Relaxed point defects in CdZn2Sn3N6 (Pna21)

Each is one defect in a periodic cell, named by the atoms that it adds and removes. Nearby atoms may have rearranged, and its site needn't be the most stable one. Unless it was free, the lattice is the bulk crystal's, which may come from another functional.

N in place of one Cd atom (Cd7N49Sn24Zn16, charge +3), loosely relaxed in r2SCAN+rVV10:
96
Lattice="0 6.8504 -5.5429 0 6.8504 5.5429 17.7362 0 0" pbc="T T T"
N 9.371 5.994 -3.565
N 12.424 7.596 -3.538
N 0.332 7.728 -3.46
N 6.49 4.259 -3.385
N 3.539 5.879 -3.391
N 6.366 7.601 -3.355
N 15.286 5.98 -3.314
Sn 8.461 4.294 -2.758
Sn 14.261 4.261 -2.803
Sn 11.347 5.997 -2.842
Sn 17.248 5.964 -2.757
Zn 8.397 7.627 -2.797
Zn 14.339 7.721 -2.812
Cd 11.337 9.397 -2.847
Zn 17.188 9.441 -2.776
Sn 2.435 4.262 -2.733
Sn 5.439 5.833 -2.694
Cd 2.429 7.697 -2.718
Zn 5.352 9.234 -2.732
N 8.462 11.145 -0.903
N 11.388 6.006 -0.763
N 8.403 7.625 -0.752
N 14.264 7.826 -0.789
N 17.262 2.602 -0.701
N 14.218 4.173 -0.746
N 8.571 4.307 -0.736
N 17.447 5.984 -0.7
N 5.408 9.132 -0.718
N 17.264 9.475 -0.71
N 14.196 11.035 -0.745
N 11.364 2.547 -0.579
N 2.459 4.307 -0.65
N 11.307 9.42 -0.596
N 2.571 11.137 -0.567
N 2.481 7.715 -0.46
N 2.548 0.921 -0.431
N 5.573 3.133 -0.316
N 5.581 5.502 -0.328
Sn 12.361 0.822 -0.054
Sn 9.388 2.566 -0.09
Zn 12.312 4.293 -0.061
Zn 9.473 5.959 -0.085
Sn 12.351 7.703 -0.06
Sn 9.335 9.404 -0.091
Cd 6.396 11.135 -0.085
Zn 12.284 11.144 -0.056
Zn 9.404 12.828 -0.078
Sn 0.49 0.91 0.03
Sn 15.276 2.571 -0.027
Zn 0.461 4.27 0.041
Cd 15.26 5.995 -0.019
Sn 0.45 7.762 0.018
Sn 15.278 9.444 -0.027
Zn 0.526 11.122 0.041
Cd 15.298 12.832 -0.023
Sn 6.515 0.918 0.112
Sn 3.423 2.688 0.129
Zn 3.169 5.972 0.137
Sn 6.547 7.592 0.084
Sn 3.507 9.402 0.091
Zn 3.446 12.878 0.094
N 5.859 4.327 0.323
N 6.196 4.324 1.671
N 9.122 2.498 1.97
N 12.348 4.376 1.968
N 9.352 6.039 1.983
N 12.415 7.599 2.002
N 9.156 9.384 1.964
N 12.362 11.225 1.963
N 15.265 2.579 2.051
N 0.508 4.259 2.098
N 3.417 5.907 2.106
N 0.316 7.738 2.075
N 6.392 7.726 2.138
N 15.268 9.432 2.051
N 0.511 11.104 2.088
N 3.508 2.702 2.171
N 15.279 5.98 2.235
N 3.601 9.521 2.167
Sn 8.417 4.302 2.565
Zn 5.534 9.481 2.643
Sn 14.255 4.259 2.739
Sn 11.344 6.002 2.71
Zn 14.335 7.724 2.727
Cd 11.337 9.406 2.705
Sn 17.242 5.972 2.78
Sn 5.316 6.101 2.769
Zn 8.4 7.687 2.757
Zn 17.187 9.443 2.777
Sn 2.406 4.284 2.907
Cd 2.389 7.759 2.858
N 11.328 5.996 4.788
N 17.501 5.984 4.834
N 5.35 6.24 4.835
N 8.371 7.697 4.805
N 14.271 7.795 4.751

N in place of one Cd atom (Cd7N49Sn24Zn16, charge -1), loosely relaxed in r2SCAN+rVV10:
96
Lattice="0 6.8504 -5.5429 0 6.8504 5.5429 17.7362 0 0" pbc="T T T"
N 6.428 7.783 -3.56
N 12.355 4.401 -3.534
N 9.384 6.061 -3.54
N 12.436 7.611 -3.495
N 6.416 4.366 -3.362
N 3.589 5.904 -3.433
N 0.313 7.726 -3.441
N 15.291 5.98 -3.271
Zn 8.379 7.748 -2.854
Sn 2.507 4.289 -2.767
Sn 14.247 4.274 -2.765
Sn 8.386 4.359 -2.786
Sn 11.32 6.026 -2.791
Cd 2.489 7.714 -2.78
Zn 14.337 7.725 -2.778
Zn 5.492 9.439 -2.8
Cd 11.317 9.427 -2.81
Zn 17.205 9.443 -2.756
Sn 17.269 5.951 -2.741
Sn 5.531 6.114 -2.678
N 5.274 2.313 -0.952
N 14.259 0.966 -0.75
N 8.659 4.391 -0.787
N 8.439 7.735 -0.787
N 5.389 9.271 -0.751
N 8.632 11.2 -0.763
N 17.228 2.575 -0.693
N 2.441 4.206 -0.687
N 14.193 4.179 -0.707
N 11.401 6.033 -0.717
N 17.436 5.959 -0.68
N 14.285 7.824 -0.749
N 17.262 9.447 -0.69
N 14.206 11.028 -0.706
N 2.504 11.092 -0.655
N 17.42 12.805 -0.692
N 11.32 2.564 -0.53
N 2.476 7.671 -0.505
N 11.356 9.428 -0.547
N 2.43 0.821 -0.447
Sn 6.435 7.571 -0.219
Sn 6.416 0.9 -0.071
Sn 9.297 2.613 -0.072
N 5.21 5.079 -0.066
Zn 9.413 6.059 -0.054
Cd 6.453 11.14 -0.108
Zn 9.404 12.92 -0.054
Sn 0.458 0.872 0.04
Sn 12.34 0.863 -0.011
Sn 3.502 2.536 -0.017
Sn 15.268 2.585 0.003
Zn 0.505 4.22 0.018
Zn 12.254 4.301 -0.025
Cd 15.271 5.988 0.015
Sn 0.479 7.737 0.023
Sn 12.364 7.719 -0.018
Sn 3.515 9.4 0.013
Sn 9.362 9.433 -0.038
Sn 15.296 9.44 0.005
Zn 0.554 11.111 0.024
Zn 12.268 11.16 -0.022
Zn 3.465 12.825 0.049
Cd 15.267 12.844 0.016
Zn 3.123 5.895 0.141
N 5.963 4.245 0.152
N 6.373 7.664 1.901
N 9.201 2.607 1.992
N 3.56 2.678 2.045
N 12.367 4.409 2.007
N 9.39 6.068 2.012
N 12.437 7.626 2.045
N 9.175 9.437 2.015
N 15.262 2.593 2.084
N 0.514 4.247 2.088
N 3.454 5.902 2.097
N 0.322 7.73 2.082
N 15.27 9.449 2.085
N 3.53 9.524 2.055
N 0.531 11.116 2.087
N 15.292 5.986 2.268
N 6.403 4.321 2.54
Sn 8.392 4.364 2.709
Sn 11.33 6.033 2.74
Zn 8.319 7.72 2.672
Zn 5.499 9.448 2.653
Sn 2.475 4.244 2.812
Sn 14.257 4.275 2.777
Sn 17.272 5.955 2.789
Sn 5.404 6.054 2.787
Cd 2.47 7.744 2.85
Zn 14.34 7.729 2.764
Cd 11.303 9.425 2.76
Zn 17.22 9.449 2.782
N 8.371 7.722 4.747
N 11.379 6.025 4.819
N 5.324 6.116 4.851

N in place of one Cd atom (Cd7N49Sn24Zn16, charge +2, atomic moments summing to 0.8 μB), loosely relaxed in r2SCAN+rVV10:
96
Lattice="0 6.8504 -5.5429 0 6.8504 5.5429 17.7362 0 0" pbc="T T T"
N 12.352 4.378 -3.542
N 3.461 5.894 -3.48
N 9.373 6.026 -3.501
N 12.417 7.598 -3.492
N 0.324 7.737 -3.473
N 6.385 7.662 -3.401
N 15.278 5.983 -3.306
Sn 5.401 5.885 -2.932
Sn 2.42 4.268 -2.774
Sn 8.416 4.307 -2.822
Sn 14.256 4.267 -2.785
Sn 11.342 5.998 -2.791
Sn 17.247 5.969 -2.773
Cd 2.449 7.74 -2.759
Zn 8.39 7.682 -2.773
Zn 14.334 7.721 -2.79
Cd 11.324 9.406 -2.79
Zn 17.191 9.446 -2.778
Zn 5.45 9.351 -2.718
N 14.257 0.956 -0.763
N 8.557 4.319 -0.759
N 14.257 7.81 -0.764
N 17.236 2.609 -0.71
N 5.56 3.078 -0.674
N 14.196 4.177 -0.726
N 2.436 4.312 -0.692
N 5.63 5.414 -0.689
N 11.355 5.989 -0.71
N 17.427 5.98 -0.714
N 8.401 7.639 -0.722
N 5.37 9.04 -0.698
N 17.239 9.472 -0.714
N 14.187 11.035 -0.718
N 8.604 11.149 -0.734
N 2.559 11.115 -0.642
N 2.508 0.947 -0.487
N 11.338 2.56 -0.531
N 2.442 7.711 -0.5
N 11.33 9.391 -0.537
Cd 6.412 11.1 -0.252
N 6.066 4.271 -0.236
Sn 12.354 0.836 -0.008
Sn 0.481 0.924 0.015
Sn 9.366 2.571 -0.017
Sn 15.265 2.579 -0.01
Sn 3.447 2.698 0.04
Zn 0.457 4.267 0.024
Zn 12.291 4.291 -0.021
Zn 9.423 5.977 -0.019
Cd 15.264 5.985 0.001
Sn 12.354 7.679 -0.01
Sn 0.431 7.759 0.003
Sn 9.361 9.379 -0.009
Sn 15.263 9.438 -0.011
Zn 0.532 11.115 0.009
Zn 12.269 11.142 -0.024
Cd 15.295 12.836 -0.017
Zn 3.39 12.885 0.024
Zn 9.417 12.856 -0.012
Sn 6.48 0.986 0.058
Zn 3.128 5.97 0.11
Sn 6.512 7.512 0.051
Sn 3.493 9.385 0.058
N 9.144 2.551 2.032
N 12.349 4.377 2.007
N 9.362 6.022 2.043
N 12.421 7.587 2.048
N 9.185 9.377 2.047
N 6.466 11.107 2.034
N 15.257 2.584 2.069
N 3.57 2.695 2.079
N 0.52 4.258 2.081
N 3.477 5.902 2.056
N 0.313 7.736 2.062
N 6.401 7.674 2.115
N 15.254 9.432 2.067
N 3.571 9.531 2.123
N 0.49 11.104 2.063
N 15.285 5.977 2.257
Zn 5.519 9.458 2.597
N 6.345 4.269 2.658
Sn 8.382 4.324 2.738
Sn 2.455 4.271 2.824
Sn 14.253 4.264 2.766
Sn 5.366 6.037 2.838
Sn 11.334 5.996 2.755
Sn 17.258 5.966 2.778
Cd 2.421 7.732 2.807
Zn 8.393 7.679 2.781
Zn 14.335 7.719 2.754
Cd 11.351 9.4 2.757
Zn 17.185 9.441 2.766
N 11.345 6.01 4.833
N 17.489 5.99 4.833
N 8.375 7.713 4.835
N 5.294 6.323 4.898

N in place of one Zn atom (Cd8N49Sn24Zn15, charge +1), loosely relaxed in r2SCAN+rVV10:
96
Lattice="0 6.8504 -5.5429 0 6.8504 5.5429 17.7362 0 0" pbc="T T T"
N 9.351 6.03 -3.596
N 12.295 4.406 -3.515
N 3.474 5.884 -3.523
N 12.444 7.591 -3.55
N 6.373 7.704 -3.508
N 0.488 4.237 -3.422
N 0.298 7.695 -3.418
N 6.403 4.298 -3.332
N 15.329 9.333 -3.342
N 15.238 5.905 -3.121
Sn 8.395 4.318 -2.857
Cd 11.312 9.366 -2.863
Sn 2.465 4.268 -2.752
Sn 5.392 6.014 -2.799
Sn 11.265 6.054 -2.789
Zn 8.324 7.686 -2.844
Zn 5.458 9.41 -2.801
Sn 17.257 5.927 -2.697
Cd 2.478 7.705 -2.742
Zn 14.306 7.672 -2.712
Zn 17.275 9.409 -2.662
Sn 14.117 4.249 -2.644
N 5.372 2.466 -0.773
N 8.555 4.297 -0.797
N 11.158 6.307 -0.805
N 8.315 7.708 -0.784
N 5.351 9.33 -0.775
N 8.542 11.161 -0.784
N 14.279 0.956 -0.713
N 2.465 4.269 -0.673
N 5.3 6.11 -0.74
N 14.267 7.824 -0.691
N 14.193 11.023 -0.669
N 2.461 11.126 -0.675
N 11.294 2.423 -0.616
N 17.221 2.609 -0.637
N 17.413 5.962 -0.637
N 17.225 9.448 -0.606
N 11.34 9.5 -0.615
N 17.399 12.827 -0.62
N 2.447 0.877 -0.496
N 2.444 7.723 -0.492
N 13.991 4.147 -0.354
Sn 12.326 0.794 -0.07
Sn 9.356 2.535 -0.082
Cd 6.415 4.299 -0.061
Zn 9.338 6.03 -0.093
Sn 12.319 7.757 -0.058
Sn 9.337 9.388 -0.096
Zn 9.398 12.865 -0.111
Sn 6.404 0.843 -0.045
Sn 3.485 2.591 0.009
Zn 3.402 5.982 -0.007
Sn 6.383 7.713 -0.041
Sn 3.468 9.445 0.013
Cd 6.401 11.15 -0.043
Zn 12.255 11.164 -0.01
Zn 3.403 12.833 -0.006
Sn 0.492 0.887 0.068
Sn 15.322 2.48 0.15
Zn 0.545 4.262 0.065
Cd 15.323 6.066 0.099
Sn 0.485 7.74 0.067
Sn 15.273 9.44 0.104
Zn 0.54 11.115 0.059
Cd 15.264 12.818 0.123
N 12.785 4.357 0.268
N 12.699 4.378 1.601
N 9.201 2.563 1.99
N 3.467 5.89 2.02
N 9.343 6.006 1.975
N 12.448 7.572 2.004
N 6.376 7.698 2.04
N 9.173 9.392 1.962
N 3.534 2.668 2.066
N 0.495 4.24 2.131
N 0.296 7.741 2.125
N 3.542 9.529 2.069
N 6.389 4.294 2.199
N 15.204 9.459 2.21
N 15.325 5.972 2.323
Sn 11.295 6.011 2.608
Sn 8.365 4.308 2.709
Sn 5.384 6.014 2.741
Zn 8.322 7.708 2.714
Zn 5.468 9.415 2.745
Cd 11.286 9.394 2.743
Sn 14.436 4.213 2.846
Sn 2.475 4.267 2.789
Cd 2.478 7.722 2.796
Zn 14.333 7.694 2.807
Zn 17.197 9.446 2.841
Sn 17.31 5.964 2.861
N 11.392 5.935 4.683
N 5.298 6.106 4.799
N 8.349 7.677 4.768

N in place of one Zn atom (Cd8N49Sn24Zn15, charge +3), loosely relaxed in r2SCAN+rVV10:
96
Lattice="0 6.8504 -5.5429 0 6.8504 5.5429 17.7362 0 0" pbc="T T T"
N 12.28 4.429 -3.522
N 3.482 5.897 -3.532
N 9.354 6.07 -3.516
N 12.423 7.593 -3.507
N 0.271 7.687 -3.476
N 6.396 7.735 -3.484
N 15.293 9.33 -3.421
N 6.406 4.32 -3.297
N 15.225 5.886 -3.167
Sn 2.472 4.273 -2.773
Sn 8.38 4.361 -2.809
Sn 5.388 6.048 -2.788
Cd 2.457 7.716 -2.769
Zn 8.319 7.73 -2.791
Zn 5.444 9.431 -2.787
Sn 14.131 4.207 -2.738
Sn 17.259 5.914 -2.737
Sn 11.262 6.048 -2.719
Zn 14.325 7.662 -2.736
Cd 11.308 9.369 -2.746
Zn 17.277 9.413 -2.725
N 5.404 2.498 -0.762
N 5.351 9.347 -0.763
N 14.135 10.996 -0.76
N 8.483 0.94 -0.716
N 17.239 2.601 -0.707
N 2.478 4.277 -0.692
N 8.593 4.37 -0.748
N 17.356 5.936 -0.674
N 5.318 6.136 -0.727
N 11.246 6.165 -0.698
N 8.334 7.763 -0.732
N 14.237 7.793 -0.725
N 17.214 9.442 -0.673
N 2.48 11.143 -0.692
N 8.553 11.214 -0.703
N 17.403 12.809 -0.692
N 2.469 0.875 -0.527
N 13.816 3.985 -0.464
N 2.425 7.716 -0.518
N 11.322 9.485 -0.532
N 11.708 2.83 -0.367
Zn 9.347 6.114 -0.054
Sn 12.449 0.73 0.002
Sn 0.509 0.86 0.012
Sn 6.453 0.901 -0.015
Sn 3.495 2.595 -0.004
Sn 9.385 2.678 0.036
Zn 0.554 4.26 0.02
Cd 6.4 4.335 -0.019
Zn 3.404 5.991 -0.012
Cd 15.226 5.964 0.008
Sn 0.455 7.716 0.019
Sn 6.381 7.741 -0.014
Sn 12.315 7.736 -0.027
Sn 3.451 9.44 -0.001
Sn 9.325 9.435 -0.009
Sn 15.263 9.416 0.017
Zn 0.549 11.103 0.012
Cd 6.371 11.165 -0.006
Zn 12.245 11.174 -0.011
Zn 3.434 12.845 -0.01
Zn 9.38 12.917 -0.015
Sn 15.361 2.436 0.073
Cd 15.314 12.721 0.069
N 12.632 3.692 0.218
N 12.497 4.084 1.522
N 3.479 5.904 2.016
N 9.309 6.039 2.018
N 9.213 2.61 2.068
N 3.535 2.672 2.054
N 0.498 4.23 2.081
N 12.429 7.593 2.06
N 0.266 7.719 2.075
N 6.402 7.726 2.071
N 9.221 9.433 2.07
N 15.196 9.422 2.127
N 3.547 9.526 2.057
N 0.496 11.083 2.073
N 6.388 4.318 2.233
N 15.274 5.929 2.238
Sn 11.238 6.063 2.647
Sn 14.349 4.193 2.737
Sn 2.476 4.276 2.771
Sn 8.339 4.347 2.793
Sn 17.277 5.937 2.788
Sn 5.382 6.047 2.763
Cd 2.448 7.727 2.76
Zn 14.358 7.661 2.761
Zn 8.318 7.758 2.768
Zn 5.458 9.437 2.758
Cd 11.325 9.435 2.759
Zn 17.205 9.44 2.766
N 11.348 6.029 4.734
N 5.362 6.156 4.822
N 14.325 7.733 4.796

N in place of one Zn atom (Cd8N49Sn24Zn15, charge -1), loosely relaxed in r2SCAN+rVV10:
96
Lattice="0 6.8504 -5.5429 0 6.8504 5.5429 17.7362 0 0" pbc="T T T"
N 3.508 5.936 -3.576
N 0.5 4.316 -3.452
N 12.379 4.408 -3.507
N 9.378 6.036 -3.47
N 12.412 7.603 -3.455
N 6.405 7.715 -3.465
N 0.341 7.813 -3.542
N 6.413 4.323 -3.287
N 15.356 5.994 -3.21
Sn 2.492 4.308 -2.803
Sn 8.387 4.339 -2.763
Sn 14.297 4.28 -2.765
Sn 5.384 6.041 -2.769
Sn 11.33 6.007 -2.752
Zn 8.34 7.704 -2.767
Zn 14.35 7.717 -2.79
Cd 2.495 7.771 -2.83
Zn 5.475 9.441 -2.798
Cd 11.328 9.425 -2.765
Zn 17.215 9.468 -2.764
Sn 17.36 6.078 -2.667
N 16.984 2.131 -1.011
N 5.409 2.464 -0.753
N 2.741 4.372 -0.801
N 14.25 7.815 -0.757
N 5.408 9.337 -0.769
N 14.171 4.117 -0.713
N 8.559 4.327 -0.706
N 11.363 6.006 -0.675
N 5.38 6.152 -0.715
N 8.407 7.704 -0.703
N 17.235 9.464 -0.688
N 14.195 11.03 -0.7
N 2.546 11.152 -0.685
N 8.552 11.17 -0.705
N 11.325 12.836 -0.689
N 17.449 12.791 -0.659
N 2.464 0.916 -0.598
N 2.475 7.749 -0.567
N 11.302 2.549 -0.502
N 11.332 9.428 -0.508
Sn 0.439 7.647 -0.22
Sn 3.469 2.645 -0.053
N 17.195 4.899 -0.124
Sn 12.293 0.82 0.029
Sn 0.488 0.893 -0.037
Sn 6.414 0.859 0.001
Sn 15.254 2.49 -0.042
Sn 9.323 2.554 0.009
Cd 6.384 4.309 -0.011
Zn 12.262 4.266 0.003
Zn 3.443 6.035 -0.023
Zn 9.403 6.029 0.007
Sn 6.443 7.737 -0.01
Sn 12.333 7.712 0.006
Sn 9.351 9.415 0.013
Sn 15.293 9.435 -0.01
Sn 3.493 9.45 -0.02
Zn 0.565 11.109 -0.026
Cd 6.393 11.167 0.004
Zn 12.297 11.158 0.009
Cd 15.329 12.838 0.038
Zn 3.413 12.89 -0.049
Zn 9.392 12.877 0.004
Cd 15.048 5.972 0.095
N 0.226 4.111 0.172
N 0.28 7.669 1.866
N 3.582 2.726 2.014
N 12.37 4.395 2.031
N 3.499 5.933 2.011
N 15.209 9.429 2.049
N 3.564 9.541 2.03
N 9.182 2.569 2.07
N 15.259 2.573 2.05
N 9.377 6.039 2.07
N 12.419 7.604 2.063
N 6.409 7.731 2.069
N 9.196 9.425 2.074
N 6.423 4.333 2.245
N 15.283 5.983 2.294
N 0.51 4.265 2.37
Zn 17.212 9.423 2.633
Cd 2.399 7.754 2.678
Sn 2.49 4.301 2.769
Sn 8.392 4.339 2.778
Sn 14.28 4.251 2.787
Sn 11.333 6.011 2.775
Sn 17.275 5.998 2.827
Sn 5.394 6.051 2.755
Zn 8.343 7.71 2.776
Zn 14.342 7.724 2.805
Zn 5.458 9.432 2.768
Cd 11.351 9.427 2.786
N 5.344 6.125 4.811
N 8.378 7.689 4.84
N 14.164 7.736 4.821

N in place of one Zn atom (Cd8N49Sn24Zn15, charge +2, atomic moments summing to 0.8 μB), loosely relaxed in r2SCAN+rVV10:
96
Lattice="0 6.8504 -5.5429 0 6.8504 5.5429 17.7362 0 0" pbc="T T T"
N 12.278 4.417 -3.528
N 3.486 5.898 -3.526
N 9.359 6.073 -3.529
N 12.429 7.573 -3.516
N 0.282 7.675 -3.468
N 6.397 7.738 -3.484
N 15.305 9.317 -3.428
N 6.407 4.325 -3.297
N 15.227 5.873 -3.167
Sn 2.47 4.275 -2.769
Sn 8.385 4.367 -2.813
Sn 5.392 6.051 -2.785
Cd 2.457 7.717 -2.764
Zn 8.329 7.734 -2.798
Zn 5.453 9.437 -2.785
Cd 11.32 9.351 -2.753
Sn 14.117 4.206 -2.708
Sn 17.25 5.908 -2.733
Sn 11.272 6.043 -2.724
Zn 14.323 7.652 -2.743
Zn 17.266 9.401 -2.728
N 5.402 2.502 -0.756
N 8.586 4.378 -0.752
N 5.351 9.35 -0.758
N 14.14 10.987 -0.762
N 8.493 0.957 -0.715
N 17.228 2.597 -0.698
N 2.477 4.278 -0.687
N 17.349 5.932 -0.669
N 5.317 6.141 -0.724
N 11.239 6.179 -0.703
N 8.333 7.771 -0.736
N 14.242 7.793 -0.726
N 17.215 9.438 -0.667
N 2.484 11.145 -0.687
N 8.55 11.217 -0.709
N 17.4 12.806 -0.686
N 2.46 0.878 -0.52
N 13.823 3.997 -0.465
N 2.42 7.718 -0.509
N 11.324 9.492 -0.54
N 11.689 2.813 -0.367
Sn 12.425 0.75 -0.016
Sn 0.493 0.863 0.018
Sn 6.471 0.91 -0.016
Sn 3.491 2.594 0
Sn 9.419 2.697 0.026
Zn 0.546 4.255 0.023
Cd 6.407 4.338 -0.017
Zn 3.403 5.994 -0.008
Cd 15.204 5.95 0.011
Zn 9.348 6.119 -0.05
Sn 0.445 7.711 0.023
Sn 6.386 7.744 -0.011
Sn 12.318 7.745 -0.03
Sn 3.45 9.441 0.005
Sn 9.334 9.442 -0.013
Sn 15.26 9.416 0.026
Zn 0.547 11.103 0.014
Cd 6.377 11.171 -0.008
Zn 12.246 11.188 -0.016
Zn 3.436 12.854 -0.007
Zn 9.408 12.922 -0.041
Sn 15.326 2.451 0.06
Cd 15.294 12.725 0.071
N 12.604 3.725 0.216
N 12.487 4.085 1.555
N 3.48 5.905 2.022
N 9.323 6.052 2.02
N 9.216 2.616 2.059
N 3.538 2.674 2.059
N 0.499 4.226 2.087
N 12.428 7.602 2.051
N 0.262 7.711 2.081
N 6.401 7.73 2.073
N 9.218 9.44 2.063
N 15.193 9.425 2.137
N 3.544 9.526 2.063
N 0.497 11.079 2.078
N 6.396 4.324 2.239
N 15.266 5.911 2.243
Sn 11.293 5.997 2.587
Sn 14.333 4.164 2.73
Sn 2.474 4.278 2.775
Sn 8.357 4.359 2.783
Sn 17.263 5.929 2.794
Sn 5.386 6.051 2.766
Cd 2.441 7.726 2.767
Zn 14.351 7.654 2.763
Zn 8.334 7.752 2.764
Zn 5.462 9.44 2.76
Cd 11.325 9.423 2.774
Zn 17.197 9.436 2.776
N 11.36 6.02 4.698
N 5.366 6.168 4.826
N 14.317 7.722 4.795

N in place of one Sn atom (Cd8N49Sn23Zn16, charge +1), loosely relaxed in r2SCAN+rVV10:
96
Lattice="0 6.8504 -5.5429 0 6.8504 5.5429 17.7362 0 0" pbc="T T T"
N 0.617 7.363 -4.13
N 12.362 4.417 -3.518
N 3.489 5.836 -3.507
N 9.352 6.015 -3.473
N 12.427 7.62 -3.473
N 6.36 7.674 -3.453
N 9.172 9.389 -3.471
N 6.392 4.254 -3.261
N 15.291 6.021 -3.324
Sn 17.27 5.91 -2.904
Sn 8.389 4.303 -2.756
Sn 11.319 6.029 -2.775
Cd 2.465 7.663 -2.773
Zn 8.329 7.68 -2.769
Zn 14.339 7.756 -2.768
Zn 5.451 9.385 -2.771
Cd 11.333 9.435 -2.767
Zn 17.073 9.792 -2.752
Sn 2.454 4.227 -2.744
Sn 14.256 4.306 -2.738
Sn 5.396 5.981 -2.743
N 17.46 6.085 -0.857
N 17.204 2.806 -0.768
N 17.226 9.528 -0.762
N 14.267 1.02 -0.747
N 5.186 2.361 -0.726
N 2.447 4.232 -0.668
N 14.156 4.233 -0.679
N 8.491 4.288 -0.687
N 11.327 6.029 -0.693
N 5.302 6.078 -0.687
N 8.368 7.678 -0.703
N 14.27 7.829 -0.738
N 5.384 9.286 -0.738
N 2.502 11.047 -0.693
N 14.241 11.116 -0.715
N 8.55 11.156 -0.708
N 2.447 7.691 -0.551
N 11.306 2.573 -0.511
N 11.345 9.432 -0.506
N 2.062 0.616 -0.435
Sn 0.464 7.806 -0.053
Sn 6.362 0.823 0.011
Sn 12.36 0.875 0.008
Sn 3.272 2.476 0.045
Sn 9.324 2.527 0.01
Sn 15.357 2.636 -0.038
Cd 6.315 4.201 -0.009
Zn 0.467 4.297 -0.034
Zn 12.255 4.314 -0.007
Zn 3.391 5.949 0.014
Zn 9.382 6.003 0.001
Cd 15.336 6.002 0.004
Sn 6.421 7.667 0.011
Sn 12.35 7.698 0.004
Sn 3.496 9.368 0.025
Sn 9.355 9.388 0.005
Sn 15.251 9.478 0.001
Zn 0.608 11.046 0.024
Cd 6.415 11.116 0.016
Zn 12.293 11.182 -0.001
Zn 3.451 12.673 0.037
Zn 9.395 12.87 0.002
Cd 15.328 12.942 -0.012
N 0.874 0.219 0.151
N 12.364 4.419 2.029
N 3.464 5.894 2.049
N 0.31 7.849 2
N 0.538 11.076 2.017
N 3.499 2.636 2.073
N 15.263 2.618 2.072
N 0.507 4.398 2.092
N 9.358 6.018 2.071
N 12.43 7.609 2.065
N 6.37 7.684 2.092
N 9.178 9.388 2.068
N 3.51 9.462 2.093
N 15.24 9.481 2.06
N 6.386 4.268 2.255
N 15.373 6.041 2.334
Sn 2.465 4.261 2.778
Sn 8.38 4.309 2.772
Sn 14.266 4.329 2.765
Sn 5.386 5.994 2.771
Sn 11.319 6.032 2.78
Sn 17.355 6.144 2.85
Cd 2.395 7.688 2.812
Zn 8.329 7.683 2.777
Zn 14.336 7.775 2.771
Zn 5.43 9.378 2.792
Cd 11.34 9.433 2.771
Zn 17.175 9.49 2.841
N 5.282 6.073 4.834
N 8.318 7.679 4.845
N 11.351 6.038 4.86
N 0.035 6.207 5.018

N in place of one Sn atom (Cd8N49Sn23Zn16, charge -1), loosely relaxed in r2SCAN+rVV10:
96
Lattice="0 6.8504 -5.5429 0 6.8504 5.5429 17.7362 0 0" pbc="T T T"
N 12.374 4.368 -3.517
N 3.481 5.894 -3.511
N 9.394 6 -3.511
N 12.437 7.588 -3.485
N 0.326 7.735 -3.45
N 15.27 9.434 -3.45
N 6.403 4.281 -3.284
N 15.295 5.978 -3.266
Sn 8.406 4.316 -2.78
Sn 14.26 4.263 -2.755
Sn 11.336 5.993 -2.788
Zn 8.401 7.672 -2.812
Zn 14.331 7.719 -2.767
Cd 11.313 9.405 -2.804
Zn 17.208 9.448 -2.751
Sn 2.467 4.272 -2.75
Sn 5.395 5.999 -2.735
Sn 17.267 5.964 -2.745
Cd 2.486 7.735 -2.74
N 6.42 7.734 -2.679
Zn 5.48 9.472 -2.73
N 5.281 1.925 -0.91
N 14.26 0.965 -0.74
N 17.233 2.615 -0.686
N 14.207 4.185 -0.697
N 2.485 4.266 -0.67
N 8.532 4.254 -0.719
N 11.386 5.985 -0.71
N 17.457 5.981 -0.686
N 8.536 7.655 -0.715
N 14.264 7.808 -0.737
N 17.252 9.449 -0.685
N 5.389 9.505 -0.673
N 14.228 11.021 -0.698
N 2.486 11.141 -0.675
N 8.554 11.145 -0.74
N 11.412 12.821 -0.69
N 17.429 12.825 -0.686
N 5.282 5.934 -0.64
N 2.414 0.893 -0.48
N 11.335 2.574 -0.491
N 2.481 7.752 -0.491
N 11.362 9.417 -0.538
Sn 6.464 7.706 -0.381
N 5.34 0.766 -0.238
Sn 9.283 2.41 -0.064
Zn 9.373 12.9 -0.055
Sn 12.329 0.845 -0.006
Sn 0.436 0.906 0.031
Sn 3.463 2.587 0.039
Sn 15.264 2.586 0.013
Cd 6.421 4.131 -0.011
Zn 0.53 4.265 0.032
Zn 12.266 4.282 0.005
Zn 3.406 5.998 0.023
Zn 9.416 5.972 -0.012
Cd 15.282 5.99 0.019
Sn 12.336 7.687 -0.002
Sn 0.499 7.754 0.027
Sn 9.37 9.39 -0.007
Sn 15.284 9.423 0.014
Sn 3.511 9.468 0.046
Zn 0.527 11.112 0.02
Zn 12.297 11.129 -0.002
Cd 6.438 11.36 -0.003
Cd 15.263 12.842 0.022
Zn 3.237 12.852 0.063
N 6.482 7.741 1.775
N 9.187 2.537 2.013
N 12.373 4.389 2.03
N 9.397 5.98 2.024
N 9.212 9.427 2.037
N 3.569 2.697 2.074
N 0.527 4.258 2.094
N 3.492 5.927 2.057
N 12.425 7.59 2.059
N 0.317 7.734 2.084
N 15.266 9.429 2.093
N 3.549 9.533 2.107
N 0.508 11.108 2.088
N 6.406 4.339 2.253
N 15.297 5.977 2.272
Sn 5.481 6.156 2.557
Zn 5.547 9.321 2.592
Sn 8.415 4.295 2.741
Zn 8.348 7.692 2.745
Sn 2.494 4.302 2.79
Sn 14.258 4.266 2.788
Sn 11.32 6.001 2.781
Sn 17.271 5.961 2.796
Cd 2.461 7.734 2.806
Zn 14.326 7.713 2.774
Cd 11.321 9.398 2.803
Zn 17.2 9.444 2.788
N 5.402 6.46 4.698
N 8.486 7.601 4.7
